Relaxed surfaces of InFeO3 (P63/mmc)

Miller indices refer to the conventional cell with roughly a = 3.3 Å, c = 12.2 Å. A slab's termination, or an adsorbate's site, needn't be the most stable one. Unless it was free, the lattice is the bulk crystal's, which may come from another functional.

A (10-10) slab (16 Fe, 16 In and 48 O atoms), relaxed in r2SCAN+rVV10+U:
80
Lattice="6.6676 0 0 0 12.1818 0 0 0 24.9288" pbc="T T F"
O 1.657 7.263 7.141
O 4.991 7.263 7.141
O 1.657 11.01 7.141
O 4.991 11.01 7.141
Fe 1.664 9.136 7.446
Fe 4.998 9.136 7.446
O 0.001 3.045 8.04
O 3.335 3.045 8.04
In 3.33 6.28 8.143
In 6.664 6.28 8.143
In 3.33 11.993 8.143
In 6.664 11.993 8.143
O 3.311 9.136 8.338
O 6.644 9.136 8.338
Fe 1.666 3.045 8.815
Fe 4.999 3.045 8.815
O 1.667 0.919 8.96
O 5.001 0.919 8.96
O 1.667 5.172 8.96
O 5.001 5.172 8.96
O 0.008 7.159 10.133
O 3.342 7.159 10.133
O 0.008 11.113 10.133
O 3.342 11.113 10.133
Fe 0.006 9.136 10.301
Fe 3.34 9.136 10.301
O 1.677 3.045 10.841
O 5.011 3.045 10.841
In 1.672 0.035 11.012
In 5.005 0.036 11.012
In 1.672 6.055 11.012
In 5.005 6.055 11.012
O 1.69 9.136 11.191
O 5.024 9.136 11.191
Fe 3.331 3.045 11.775
Fe 6.665 3.045 11.775
O 0.004 1.044 11.951
O 3.338 1.044 11.951
O 0.004 5.047 11.951
O 3.338 5.047 11.951
O 1.663 7.134 12.978
O 4.996 7.134 12.978
O 1.663 11.138 12.978
O 4.996 11.138 12.978
Fe 1.67 9.136 13.154
Fe 5.004 9.136 13.154
O 3.31 3.045 13.738
O 6.644 3.045 13.738
In 3.329 6.126 13.917
In 6.663 6.126 13.917
In 3.329 12.146 13.917
In 6.663 12.146 13.917
O 3.324 9.136 14.088
O 6.657 9.136 14.088
Fe 1.66 3.045 14.627
Fe 4.994 3.045 14.627
O 1.659 1.068 14.795
O 4.992 1.068 14.795
O 1.659 5.023 14.795
O 4.992 5.023 14.795
O 0 7.01 15.969
O 3.334 7.01 15.969
O 0 11.262 15.969
O 3.334 11.262 15.969
Fe 0.002 9.136 16.114
Fe 3.335 9.136 16.114
O 1.69 3.045 16.59
O 5.024 3.045 16.59
In 1.67 0.189 16.786
In 5.004 0.189 16.786
In 1.67 5.902 16.786
In 5.004 5.902 16.786
O 1.666 9.136 16.889
O 5 9.136 16.889
Fe 0.003 3.045 17.483
Fe 3.337 3.045 17.483
O 0.01 1.172 17.787
O 3.344 1.172 17.787
O 0.01 4.919 17.787
O 3.344 4.919 17.787

A (0001) slab (8 Fe, 8 In and 24 O atoms, net moment 1.7 μB), relaxed in r2SCAN+rVV10+U with the first 16 atoms held:
40
Lattice="5.7759 0 0 0 6.6676 0 0 0 24.5197" pbc="T T F"
In 2.888 1.67 10.215
In 0 3.33 10.215
In 2.888 5.004 10.215
In 0 6.664 10.215
O 1.925 0.005 11.259
O 4.813 1.662 11.259
O 1.925 3.339 11.259
O 4.813 4.996 11.259
O 2.884 1.686 13.261
Fe 4.823 1.669 13.261
Fe 1.935 3.332 13.261
O 5.772 3.315 13.261
O 2.884 5.019 13.261
Fe 4.823 5.002 13.261
O 5.772 6.649 13.261
Fe 1.935 6.666 13.261
O 2.955 1.747 6.789
O 5.744 3.398 6.808
O 2.856 4.937 6.808
O 0.067 6.587 6.789
Fe 3.788 0.007 7.119
Fe 0.9 1.66 7.119
Fe 3.842 3.328 7.192
Fe 0.955 5.006 7.192
O 0.964 1.677 9.149
O 3.854 3.346 9.11
O 0.967 4.988 9.11
O 3.852 6.658 9.149
O 1.917 0.013 15.121
O 4.805 1.654 15.121
O 1.917 3.347 15.122
O 4.805 4.988 15.122
In 0 0.002 16.37
In 2.888 1.665 16.37
In 0.001 3.336 16.37
In 2.889 4.999 16.37
O 0.965 1.672 17.19
O 3.854 3.328 17.19
O 0.966 5.006 17.19
O 3.853 6.663 17.19

A (21-30) slab (24 Fe, 24 In and 72 O atoms), relaxed in r2SCAN+rVV10+U:
120
Lattice="8.8214 0 0 0 12.1818 0 0 0 27.0855" pbc="T T F"
O 3.285 1.084 7.165
O 3.285 5.007 7.165
Fe 3.457 3.045 7.384
O 4.783 9.136 7.512
O 5.235 3.045 7.614
In 4.959 6.144 7.703
In 4.959 12.129 7.703
O 6.735 7.167 7.797
O 6.735 11.106 7.797
Fe 6.566 9.136 7.953
O 0.083 1.177 8.213
O 0.083 4.914 8.213
Fe 0.153 3.045 8.477
O 1.762 9.136 8.524
In 1.902 0.232 8.67
In 1.902 5.859 8.67
O 2.08 3.045 8.76
Fe 3.539 9.136 8.927
O 3.625 7.078 9.049
O 3.625 11.195 9.049
O 5.681 1.025 9.405
Fe 5.757 3.045 9.391
O 5.681 5.065 9.405
In 7.577 6.099 9.583
O 7.473 9.136 9.614
In 7.577 12.174 9.583
O 7.6 3.045 9.778
Fe 0.592 9.136 9.917
O 0.618 7.068 9.974
O 0.618 11.205 9.974
O 2.548 1.074 10.551
Fe 2.61 3.045 10.612
O 2.548 5.017 10.551
O 4.37 9.136 10.762
O 4.501 3.045 10.886
In 4.415 6.119 10.883
In 4.415 12.154 10.883
O 6.311 7.138 11.135
Fe 6.246 9.136 11.127
O 6.311 11.135 11.135
O 8.185 1.038 11.499
O 8.185 5.053 11.499
Fe 8.219 3.045 11.616
O 1.203 9.136 11.762
In 1.23 6.108 11.896
In 1.23 12.164 11.896
O 1.25 3.045 11.987
Fe 3.099 9.136 12.209
O 3.114 7.136 12.29
O 3.114 11.136 12.29
O 5.044 1.039 12.674
Fe 5.076 3.045 12.692
O 5.044 5.052 12.674
In 6.945 6.093 12.961
O 6.925 9.136 12.953
In 6.945 12.179 12.961
O 6.964 3.045 13.069
O 0.003 7.136 13.345
Fe 8.8 9.136 13.267
O 0.003 11.136 13.345
O 1.882 1.046 13.742
O 1.882 5.045 13.742
Fe 1.906 3.045 13.82
O 3.742 9.136 14.018
In 3.761 0.003 14.126
O 3.781 3.045 14.133
In 3.761 6.088 14.126
O 5.662 7.129 14.412
Fe 5.63 9.136 14.395
O 5.662 11.143 14.412
O 7.592 1.046 14.796
O 7.592 5.045 14.796
Fe 7.607 3.045 14.878
O 0.635 9.136 15.099
In 0.654 0.017 15.19
In 0.654 6.074 15.19
O 0.681 3.045 15.325
Fe 2.487 9.136 15.471
O 2.521 7.129 15.587
O 2.521 11.144 15.587
O 4.395 1.047 15.952
Fe 4.46 3.045 15.959
O 4.395 5.044 15.952
In 6.291 0.028 16.203
In 6.291 6.063 16.203
O 6.205 9.136 16.201
O 6.336 3.045 16.324
O 8.158 7.165 16.536
Fe 8.096 9.136 16.475
O 8.158 11.108 16.536
O 1.267 0.977 17.113
O 1.267 5.114 17.113
Fe 1.292 3.045 17.17
O 3.107 9.136 17.308
In 3.129 0.008 17.504
O 3.233 3.045 17.473
In 3.129 6.083 17.504
O 5.025 7.116 17.682
Fe 4.95 9.136 17.695
O 5.025 11.156 17.682
O 7.081 0.987 18.038
O 7.081 5.104 18.038
Fe 7.167 3.045 18.16
O 8.626 9.136 18.327
In 8.804 6.322 18.417
In 8.804 11.95 18.417
O 0.123 3.045 18.563
Fe 1.732 9.136 18.61
O 1.802 7.267 18.874
O 1.802 11.005 18.874
Fe 4.14 3.045 19.134
O 3.971 1.076 19.29
O 3.971 5.015 19.29
In 5.747 0.053 19.383
In 5.747 6.038 19.383
O 5.471 9.136 19.472
O 5.923 3.045 19.574
Fe 7.249 9.136 19.702
O 7.421 7.174 19.922
O 7.421 11.098 19.922

A (11-20) slab (16 Fe, 16 In and 48 O atoms), relaxed in r2SCAN+rVV10+U:
80
Lattice="5.7759 0 0 0 12.1818 0 0 0 26.0182" pbc="T T F"
O 4.626 1.082 7.111
O 4.626 5.009 7.111
O 1.149 7.172 7.111
O 1.149 11.1 7.111
O 2.664 3.045 7.209
O 3.111 9.136 7.209
In 2.888 0 7.326
Fe 4.476 3.045 7.295
In 2.888 6.091 7.326
Fe 1.298 9.136 7.295
In 0 0 8.731
In 0 6.091 8.731
Fe 1.801 3.045 8.834
O 5.641 3.045 8.788
O 0.134 9.136 8.788
Fe 3.975 9.136 8.834
O 1.865 1.035 8.889
O 1.865 5.056 8.889
O 3.911 7.126 8.889
O 3.911 11.147 8.889
O 4.804 1.041 10.474
O 2.825 3.045 10.516
Fe 4.758 3.045 10.518
O 4.804 5.05 10.474
O 0.972 7.132 10.474
Fe 1.018 9.136 10.518
O 2.951 9.136 10.516
O 0.972 11.141 10.474
In 2.888 0 10.558
In 2.888 6.091 10.558
In 0 0 12.138
O 5.743 3.045 12.147
In 0 6.091 12.138
O 0.034 9.136 12.147
O 1.92 1.044 12.203
Fe 1.902 3.045 12.177
O 1.92 5.047 12.203
O 3.856 7.135 12.203
Fe 3.874 9.136 12.177
O 3.856 11.138 12.203
O 4.808 1.044 13.815
Fe 4.79 3.045 13.841
O 4.808 5.047 13.815
O 0.968 7.135 13.815
Fe 0.986 9.136 13.841
O 0.968 11.138 13.815
In 2.888 0 13.881
O 2.855 3.045 13.871
In 2.888 6.091 13.881
O 2.922 9.136 13.871
In 0 0 15.46
O 1.916 1.041 15.544
Fe 1.87 3.045 15.5
O 5.713 3.045 15.502
O 1.916 5.05 15.544
In 0 6.091 15.46
O 3.86 7.132 15.544
O 0.063 9.136 15.502
Fe 3.906 9.136 15.5
O 3.86 11.141 15.544
O 4.753 1.035 17.129
O 4.753 5.056 17.129
O 1.023 7.126 17.129
O 1.023 11.147 17.129
O 2.753 3.045 17.23
Fe 4.689 3.045 17.184
Fe 1.087 9.136 17.185
O 3.022 9.136 17.23
In 2.888 0 17.287
In 2.888 6.091 17.287
In 0 0 18.692
Fe 1.588 3.045 18.724
In 0 6.091 18.692
Fe 4.186 9.136 18.724
O 5.552 3.045 18.809
O 0.223 9.136 18.809
O 1.739 1.082 18.908
O 1.739 5.009 18.908
O 4.037 7.172 18.908
O 4.037 11.1 18.908
